Relaxed structures from a DFT study of CH3CH2C(O)CCCHCHC adsorbed on Mo(321)

They can include metastable forms and reference structures, such as a clean host or a free molecule. Learned potentials proposed many of the starting structures, and made any amorphous part.

A slab (C8H7Mo66O), relaxed in rev-vdW-DF2 with the first 30 atoms held:
82
Lattice="9.9571 0 0 -1.9914 11.1768 0 0 0 27.5" pbc="T T F"
Mo 0 0 6
Mo 7.966 1.863 6
Mo 5.974 3.726 6
Mo 3.983 5.588 6
Mo 1.991 7.451 6
Mo 0 9.314 6
Mo 2.987 0.532 6.841
Mo 0.996 2.395 6.841
Mo 8.961 4.258 6.841
Mo 6.97 6.121 6.841
Mo 4.978 7.983 6.841
Mo 2.987 9.846 6.841
Mo 5.974 1.065 7.683
Mo 3.983 2.927 7.683
Mo 1.991 4.79 7.683
Mo 0 6.653 7.683
Mo 7.966 8.516 7.683
Mo 5.974 10.379 7.683
Mo 8.961 1.597 8.525
Mo 6.97 3.46 8.525
Mo 4.978 5.322 8.525
Mo 2.987 7.185 8.525
Mo 0.996 9.048 8.525
Mo -0.996 10.911 8.525
Mo 3.983 0.266 9.366
Mo 1.991 2.129 9.366
Mo 0 3.992 9.366
Mo 7.966 5.854 9.366
Mo 5.974 7.717 9.366
Mo 3.983 9.58 9.366
Mo 6.972 0.802 10.191
Mo 5.006 2.652 10.22
Mo 3.013 4.526 10.215
Mo 1.013 6.379 10.215
Mo -0.985 8.243 10.205
Mo 6.99 10.11 10.212
Mo 0.045 1.321 11.071
Mo 8.005 3.161 11.055
Mo 6.029 5.025 11.087
Mo 4.031 6.885 11.067
Mo 2.029 8.751 11.056
Mo 0.046 10.63 11.077
Mo 3.023 1.871 11.884
Mo 1.04 3.697 11.903
Mo -0.966 5.566 11.918
Mo 6.996 7.445 11.935
Mo 4.982 9.288 11.856
Mo 3.005 11.167 11.911
Mo 7.967 0.481 12.696
Mo 6.007 2.402 12.83
Mo 4.005 4.246 12.763
Mo 1.996 6.12 12.757
Mo 0.002 7.976 12.774
Mo 8.006 9.836 12.763
Mo 6.978 4.862 13.517
Mo 4.936 6.63 13.489
Mo 2.99 8.479 13.484
Mo 1.028 10.372 13.481
Mo 0.931 1.006 13.563
Mo 8.974 2.937 13.569
Mo 1.971 3.449 14.235
Mo 0 5.345 14.236
Mo 3.96 10.904 14.233
Mo 3.812 1.645 14.293
Mo 8.032 7.25 14.302
Mo 5.896 9.047 14.279
C 8.777 1.014 14.663
C 7.424 10.873 14.766
C 5.799 1.709 14.898
C 6.896 2.582 15.235
C 8.255 2.08 15.494
H 6.649 3.533 15.754
O 7.49 8.651 15.763
C 7.191 9.993 15.879
H 8.779 2.426 16.392
H 8.367 0.262 17.206
H 4.801 9.458 17.295
C 6.761 10.411 17.259
C 5.723 9.486 17.9
H 7.67 10.447 17.891
H 6.101 8.458 17.986
H 5.459 9.843 18.905

A slab (C8H7Mo66O), relaxed in rev-vdW-DF2 with the first 30 atoms held:
82
Lattice="9.9571 0 0 -1.9914 11.1768 0 0 0 27.5" pbc="T T F"
Mo 0 0 6
Mo 7.966 1.863 6
Mo 5.974 3.726 6
Mo 3.983 5.588 6
Mo 1.991 7.451 6
Mo 0 9.314 6
Mo 2.987 0.532 6.841
Mo 0.996 2.395 6.841
Mo 8.961 4.258 6.841
Mo 6.97 6.121 6.841
Mo 4.978 7.983 6.841
Mo 2.987 9.846 6.841
Mo 5.974 1.065 7.683
Mo 3.983 2.927 7.683
Mo 1.991 4.79 7.683
Mo 0 6.653 7.683
Mo 7.966 8.516 7.683
Mo 5.974 10.379 7.683
Mo 8.961 1.597 8.525
Mo 6.97 3.46 8.525
Mo 4.978 5.322 8.525
Mo 2.987 7.185 8.525
Mo 0.996 9.048 8.525
Mo -0.996 10.911 8.525
Mo 3.983 0.266 9.366
Mo 1.991 2.129 9.366
Mo 0 3.992 9.366
Mo 7.966 5.854 9.366
Mo 5.974 7.717 9.366
Mo 3.983 9.58 9.366
Mo 6.989 0.795 10.221
Mo 4.993 2.645 10.203
Mo 2.994 4.512 10.167
Mo 1.003 6.4 10.207
Mo -0.987 8.25 10.195
Mo 6.982 10.111 10.222
Mo 0.037 1.31 11.076
Mo 8.004 3.183 11.083
Mo 6.017 5.039 11.076
Mo 4.036 6.903 11.066
Mo 2.028 8.756 11.076
Mo 0.035 10.619 11.073
Mo 2.993 1.845 11.924
Mo 0.99 3.727 11.899
Mo -0.947 5.597 11.89
Mo 7.025 7.446 11.9
Mo 5.019 9.295 11.902
Mo 3.022 11.135 11.908
Mo 3.986 4.2 12.661
Mo 2.082 6.064 12.679
Mo 7.991 0.534 12.787
Mo 6.024 2.329 12.768
Mo 0.004 8.002 12.833
Mo 7.986 9.844 12.779
Mo 0.975 1.068 13.502
Mo 8.975 2.96 13.492
Mo 2.92 8.563 13.54
Mo 0.933 10.453 13.505
Mo 6.885 4.787 13.561
Mo 4.962 6.698 13.598
Mo 7.835 7.181 14.236
Mo 5.926 9.025 14.239
Mo 3.951 10.87 14.245
Mo 4.042 1.611 14.269
Mo 1.952 3.572 14.346
Mo -0.023 5.45 14.298
C 1.307 7.253 14.343
C 3.512 5.402 14.568
C 4.801 4.668 14.658
C 4.786 3.444 15.491
C 2.491 5.487 15.636
C 1.52 6.572 15.591
O 3.5 2.943 15.761
H 6.797 3.351 16.197
H 1.077 6.917 16.535
C 5.78 3.234 16.609
H 2.778 5.127 16.632
H 5.701 2.196 16.976
H 5.65 5.265 17.389
C 5.555 4.23 17.754
H 4.554 4.107 18.194
H 6.299 4.078 18.549

A slab (C8H7Mo66O), relaxed in rev-vdW-DF2 with the first 30 atoms held:
82
Lattice="9.9571 0 0 -1.9914 11.1768 0 0 0 27.5" pbc="T T F"
Mo 0 0 6
Mo 7.966 1.863 6
Mo 5.974 3.726 6
Mo 3.983 5.588 6
Mo 1.991 7.451 6
Mo 0 9.314 6
Mo 2.987 0.532 6.841
Mo 0.996 2.395 6.841
Mo 8.961 4.258 6.841
Mo 6.97 6.121 6.841
Mo 4.978 7.983 6.841
Mo 2.987 9.846 6.841
Mo 5.974 1.065 7.683
Mo 3.983 2.927 7.683
Mo 1.991 4.79 7.683
Mo 0 6.653 7.683
Mo 7.966 8.516 7.683
Mo 5.974 10.379 7.683
Mo 8.961 1.597 8.525
Mo 6.97 3.46 8.525
Mo 4.978 5.322 8.525
Mo 2.987 7.185 8.525
Mo 0.996 9.048 8.525
Mo -0.996 10.911 8.525
Mo 3.983 0.266 9.366
Mo 1.991 2.129 9.366
Mo 0 3.992 9.366
Mo 7.966 5.854 9.366
Mo 5.974 7.717 9.366
Mo 3.983 9.58 9.366
Mo 6.998 0.789 10.22
Mo 5.004 2.663 10.215
Mo 3.004 4.516 10.215
Mo 1.006 6.381 10.205
Mo -0.976 8.247 10.212
Mo 6.972 10.116 10.191
Mo 0.039 1.298 11.055
Mo 8.02 3.162 11.087
Mo 6.022 5.022 11.067
Mo 4.02 6.888 11.056
Mo 2.037 8.767 11.077
Mo 0.045 10.634 11.071
Mo 5.015 0.008 11.884
Mo 3.032 1.834 11.903
Mo 1.026 3.703 11.918
Mo -0.97 5.582 11.935
Mo 6.974 7.425 11.856
Mo 4.996 9.304 11.91
Mo 7.968 9.795 12.696
Mo 7.999 0.539 12.83
Mo 5.996 2.382 12.763
Mo 3.988 4.257 12.757
Mo 1.994 6.113 12.774
Mo 0.04 7.973 12.762
Mo 8.969 2.999 13.518
Mo 6.927 4.767 13.489
Mo 4.981 6.615 13.484
Mo 3.019 8.51 13.481
Mo 1.009 1.074 13.568
Mo 0.931 10.319 13.563
Mo 3.962 1.586 14.235
Mo 1.992 3.482 14.236
Mo 5.952 9.041 14.233
Mo 0.066 5.387 14.302
Mo 7.888 7.184 14.278
Mo 3.812 10.959 14.293
C -1.179 10.329 14.663
C -0.542 9.011 14.766
C 5.799 11.022 14.898
C 8.888 0.719 15.235
C 0.29 0.218 15.493
H 8.64 1.67 15.754
O -0.478 6.788 15.763
C -0.777 8.13 15.879
H 0.813 0.563 16.392
H -1.593 9.575 17.206
H 6.788 7.595 17.286
C -1.209 8.546 17.258
C 7.708 7.621 17.895
H -0.301 8.58 17.891
H 8.086 6.593 17.979
H 7.441 7.976 18.9

A slab (C8H7Mo66O), relaxed in rev-vdW-DF2 with the first 30 atoms held:
82
Lattice="9.9571 0 0 -1.9914 11.1768 0 0 0 27.5" pbc="T T F"
Mo 0 0 6
Mo 7.966 1.863 6
Mo 5.974 3.726 6
Mo 3.983 5.588 6
Mo 1.991 7.451 6
Mo 0 9.314 6
Mo 2.987 0.532 6.841
Mo 0.996 2.395 6.841
Mo 8.961 4.258 6.841
Mo 6.97 6.121 6.841
Mo 4.978 7.983 6.841
Mo 2.987 9.846 6.841
Mo 5.974 1.065 7.683
Mo 3.983 2.927 7.683
Mo 1.991 4.79 7.683
Mo 0 6.653 7.683
Mo 7.966 8.516 7.683
Mo 5.974 10.379 7.683
Mo 8.961 1.597 8.525
Mo 6.97 3.46 8.525
Mo 4.978 5.322 8.525
Mo 2.987 7.185 8.525
Mo 0.996 9.048 8.525
Mo -0.996 10.911 8.525
Mo 3.983 0.266 9.366
Mo 1.991 2.129 9.366
Mo 0 3.992 9.366
Mo 7.966 5.854 9.366
Mo 5.974 7.717 9.366
Mo 3.983 9.58 9.366
Mo 6.985 0.792 10.216
Mo 4.998 2.656 10.221
Mo 3.006 4.502 10.21
Mo 1.01 6.389 10.215
Mo -0.986 8.26 10.204
Mo 6.983 10.103 10.222
Mo 0.016 1.312 11.043
Mo 7.995 3.169 11.064
Mo 6.011 5.036 11.065
Mo 4.03 6.891 11.064
Mo 2.041 8.756 11.078
Mo 0.034 10.628 11.074
Mo 3.02 1.809 11.923
Mo 1.002 3.713 11.898
Mo -0.981 5.594 11.915
Mo 7.009 7.463 11.89
Mo 5.038 9.296 11.899
Mo 3.053 11.146 11.891
Mo 0.025 7.974 12.738
Mo 7.964 0.53 12.763
Mo 5.99 2.395 12.771
Mo 3.995 4.188 12.8
Mo 2.093 6.039 12.758
Mo 7.982 9.878 12.831
Mo 0.867 1.126 13.493
Mo 8.876 2.929 13.484
Mo 6.96 4.807 13.498
Mo 5.016 6.637 13.483
Mo 2.949 8.439 13.557
Mo 1.021 10.356 13.591
Mo 3.946 1.492 14.25
Mo 1.84 3.458 14.244
Mo 0.043 5.381 14.232
Mo 3.941 10.883 14.206
Mo 5.878 8.959 14.258
C 1.313 7.219 14.377
Mo 7.89 7.308 14.356
C -0.638 9.147 14.676
C -0.767 10.605 14.798
O 2.165 1.582 15.458
C 2.193 0.155 15.61
C 0.54 7.187 15.607
C -0.49 8.2 15.759
H 0.936 6.723 16.524
H -0.875 8.427 16.761
H 0.979 9.876 16.97
C 0.656 10.927 16.992
H 3.538 0.348 17.249
H -1.333 10.535 17.803
C -0.445 11.141 18.038
H 1.235 1.018 18.065
H -0.09 10.86 19.04

A slab (C8H7Mo66O), relaxed in rev-vdW-DF2 with the first 30 atoms held:
82
Lattice="9.9571 0 0 -1.9914 11.1768 0 0 0 27.5" pbc="T T F"
Mo 0 0 6
Mo 7.966 1.863 6
Mo 5.974 3.726 6
Mo 3.983 5.588 6
Mo 1.991 7.451 6
Mo 0 9.314 6
Mo 2.987 0.532 6.841
Mo 0.996 2.395 6.841
Mo 8.961 4.258 6.841
Mo 6.97 6.121 6.841
Mo 4.978 7.983 6.841
Mo 2.987 9.846 6.841
Mo 5.974 1.065 7.683
Mo 3.983 2.927 7.683
Mo 1.991 4.79 7.683
Mo 0 6.653 7.683
Mo 7.966 8.516 7.683
Mo 5.974 10.379 7.683
Mo 8.961 1.597 8.525
Mo 6.97 3.46 8.525
Mo 4.978 5.322 8.525
Mo 2.987 7.185 8.525
Mo 0.996 9.048 8.525
Mo -0.996 10.911 8.525
Mo 3.983 0.266 9.366
Mo 1.991 2.129 9.366
Mo 0 3.992 9.366
Mo 7.966 5.854 9.366
Mo 5.974 7.717 9.366
Mo 3.983 9.58 9.366
Mo 6.984 0.798 10.209
Mo 4.993 2.653 10.208
Mo 2.997 4.523 10.216
Mo 1.005 6.383 10.215
Mo -0.985 8.236 10.226
Mo 6.987 10.104 10.21
Mo 5.992 5.039 11.026
Mo 0.049 1.315 11.07
Mo 7.995 3.18 11.082
Mo 4.013 6.899 11.061
Mo 2.023 8.761 11.07
Mo 0.038 10.626 11.083
Mo 3.06 1.855 11.881
Mo 1.066 3.704 11.885
Mo -0.969 5.562 11.945
Mo 6.979 7.418 11.888
Mo 4.999 9.281 11.899
Mo 3.028 11.159 11.887
Mo 8.029 0.453 12.734
Mo 4.01 4.258 12.746
Mo 6.046 2.412 12.8
Mo 2.022 6.131 12.781
Mo -0.002 7.948 12.782
Mo 8.011 9.768 12.779
Mo 4.962 6.697 13.488
Mo 2.938 8.527 13.495
Mo 0.988 10.393 13.492
Mo 0.969 1.038 13.582
Mo 8.962 2.97 13.596
Mo 6.87 4.857 13.574
Mo 3.92 1.582 14.22
Mo 1.991 3.469 14.203
Mo 5.971 8.987 14.227
Mo 3.959 10.964 14.217
Mo 0.07 5.317 14.279
Mo 7.94 7.234 14.338
C 9.124 1.069 14.536
C 7.107 2.833 14.77
C 7.909 3.92 15.226
C 7.973 0.597 15.282
C 6.835 1.531 15.477
C 7.699 5.127 15.918
O 8.747 6.048 15.898
H 6.147 10.996 16.056
H 6.396 1.582 16.486
H 5.803 4.721 16.796
C 6.707 5.303 17.037
H 6.408 6.363 17.088
H 7.576 3.786 18.343
C 7.303 4.851 18.379
H 8.207 5.428 18.618
H 6.577 4.994 19.191
